Relaxed crystal structures

GeP2 (P-421m), relaxed in LDA:
{"group": "P-42_1m", "cell": {"a": 4.973, "c": 4.599}, "sites": [["Ge", "2a", 0, 0, 0], ["P", "4e", 0.1568, 0.6568, 0.3043]]}

ZrP2 (Pnma), relaxed in LDA:
{"group": "Pnma", "cell": {"a": 6.38, "b": 3.458, "c": 8.677}, "sites": [["Zr", "4c", 0.2226, 0.25, 0.3366], ["P", "4c", 0.0964, 0.25, 0.6424], ["P", "4c", 0.1128, 0.25, 0.0397]]}

LaAsP4 (P-1), relaxed in r2SCAN:
{"group": "P-1", "cell": {"a": 4.994, "b": 9.771, "c": 5.674, "alpha": 89.18, "beta": 105.82, "gamma": 89.54}, "sites": [["La", "2i", -0.0559, 0.2591, 0.1239], ["P", "2i", 0.7106, 0.2488, 0.572], ["As", "2i", 0.271, 0.0428, 0.8815], ["P", "2i", 0.3821, 0.0924, 0.5241], ["P", "2i", 0.3066, 0.4518, 0.8903], ["P", "2i", 0.3868, 0.4094, 0.5401]]}
